Relaxed structures: Im-3m Li(110) on Pm-3m LaZn(110)

9 cells of Li(110) on 4 of LaZn(110), with [1-11] along [1-12]; the film is strained by +1.4% and +1.4% in the plane and −1.0% along its normal. The learned potential PET-MAD placed the film on the substrate, for up to three pairs of terminations. DFT then relaxed up to 6 Å on each side of the interface, with the rest of the substrate held and the rest of the film rigid, and the same atoms of each slab alone.

The interface (La20Li45Zn20), relaxed in r2SCAN+rVV10:
85
Lattice="7.4728 5.2841 0 -7.4728 5.2841 0 0 0 35.84" pbc="T T F"
La -3.737 5.269 6.688
La -0.001 5.269 6.688
La 3.735 5.269 6.688
La -0.001 10.553 6.688
Zn -1.864 2.626 6.819
Zn 1.872 2.626 6.819
Zn -1.864 7.91 6.819
Zn 1.872 7.91 6.819
Zn -5.599 5.289 9.197
Zn -1.863 5.289 9.197
Zn 1.873 5.289 9.197
Zn 5.61 5.289 9.197
La -3.735 2.642 9.37
La 0.002 2.642 9.37
La -3.735 7.926 9.37
La 0.002 7.926 9.37
La 0 0 11.923
Zn -1.868 2.642 11.923
Zn 1.868 2.642 11.923
La -3.736 5.284 11.923
La 0 5.284 11.923
La 3.736 5.284 11.923
Zn -1.868 7.926 11.923
Zn 1.868 7.926 11.923
Zn -5.618 5.258 14.436
Zn -1.865 5.273 14.438
Zn 1.871 5.283 14.439
Zn 5.597 5.272 14.431
La -3.713 2.638 14.577
La -0.015 2.632 14.611
La -3.743 7.909 14.628
La -0.022 7.912 14.598
La -3.772 5.315 17.005
La 0.026 5.283 17.033
La 3.754 5.254 17.042
La 7.427 5.269 17.041
Zn 1.918 7.936 17.169
Zn 1.805 2.639 17.289
Zn -1.904 2.694 17.386
Zn -1.851 7.822 17.403
Li 0.122 2.88 19.443
Li -3.998 3.062 19.388
Li 0.662 7.541 19.466
Li -4.1 7.607 19.455
Li -1.827 5.451 19.856
Li 5.372 6.441 19.871
Li -1.675 8.928 19.864
Li 2.31 5.053 19.959
Li -6.138 5.339 19.955
Li 1.799 2.61 22.081
Li -1.713 3.483 22.073
Li -4.516 4.949 22.114
Li 0.524 5.467 22.085
Li 3.149 7.158 22.124
Li -0.578 0.714 22.208
Li 4.254 4.485 22.194
Li -2.346 6.937 22.208
Li 0.266 8.536 22.215
Li 0.115 3.192 24.569
Li -3.206 4.366 24.569
Li 2.606 4.953 24.569
Li -6.527 5.54 24.569
Li -0.715 6.127 24.569
Li 5.097 6.714 24.569
Li -4.036 7.301 24.569
Li 1.776 7.889 24.569
Li -1.545 9.063 24.569
Li -0.72 0.834 26.967
Li 1.771 2.596 26.967
Li -1.55 3.77 26.967
Li 4.262 4.357 26.967
Li -4.871 4.944 26.967
Li 0.941 5.531 26.967
Li -2.38 6.706 26.967
Li 3.432 7.293 26.967
Li 0.111 8.467 26.967
Li 0.106 3.191 29.314
Li -3.215 4.365 29.314
Li 2.597 4.952 29.314
Li -6.536 5.539 29.314
Li -0.724 6.126 29.314
Li 5.088 6.713 29.314
Li -4.045 7.301 29.314
Li 1.767 7.888 29.314
Li -1.555 9.062 29.314

The strained slab of Im-3m Li(110) alone (Li45), relaxed in r2SCAN+rVV10:
45
Lattice="7.4728 5.2841 0 -7.4728 5.2841 0 0 0 23.04" pbc="T T F"
Li 0.107 3.184 6.778
Li -3.215 4.358 6.778
Li 2.598 4.945 6.778
Li -6.536 5.532 6.778
Li -0.724 6.12 6.778
Li 5.089 6.707 6.778
Li -4.045 7.294 6.778
Li 1.767 7.881 6.778
Li -1.554 9.055 6.778
Li -0.718 0.83 9.123
Li 1.773 2.592 9.123
Li -1.548 3.766 9.123
Li 4.264 4.353 9.123
Li -4.869 4.94 9.123
Li 0.943 5.527 9.123
Li -2.379 6.702 9.123
Li 3.434 7.289 9.123
Li 0.112 8.463 9.123
Li 0.116 3.184 11.517
Li -3.205 4.358 11.517
Li 2.607 4.945 11.517
Li -6.526 5.532 11.517
Li -0.714 6.12 11.517
Li 5.098 6.707 11.517
Li -4.035 7.294 11.517
Li 1.777 7.881 11.517
Li -1.544 9.055 11.517
Li -0.719 0.827 13.915
Li 1.772 2.588 13.915
Li -1.549 3.762 13.915
Li 4.263 4.349 13.915
Li -4.87 4.937 13.915
Li 0.942 5.524 13.915
Li -2.38 6.698 13.915
Li 3.433 7.285 13.915
Li 0.111 8.459 13.915
Li 0.107 3.183 16.262
Li -3.214 4.357 16.262
Li 2.598 4.944 16.262
Li -6.535 5.532 16.262
Li -0.723 6.119 16.262
Li 5.089 6.706 16.262
Li -4.045 7.293 16.262
Li 1.768 7.88 16.262
Li -1.554 9.054 16.262
